Relaxed crystal structures

EuAu2F8 (I422), relaxed in r2SCAN:
{"group": "I422", "cell": {"a": 5.669, "c": 10.845}, "sites": [["Eu", "2a", 0, 0, 0], ["Au", "4d", 0, 0.5, 0.25], ["F", "16k", 0.1637, 0.312, 0.8786]]}

NaAuF6 (R-3), relaxed in HSE06:
{"group": "R-3", "cell": {"a": 5.501, "c": 14.727}, "sites": [["Au", "3a", 0, 0, 0], ["Na", "3b", 0, 0, 0.5], ["F", "18f", 0.2669, 0.292, 0.0745]]}
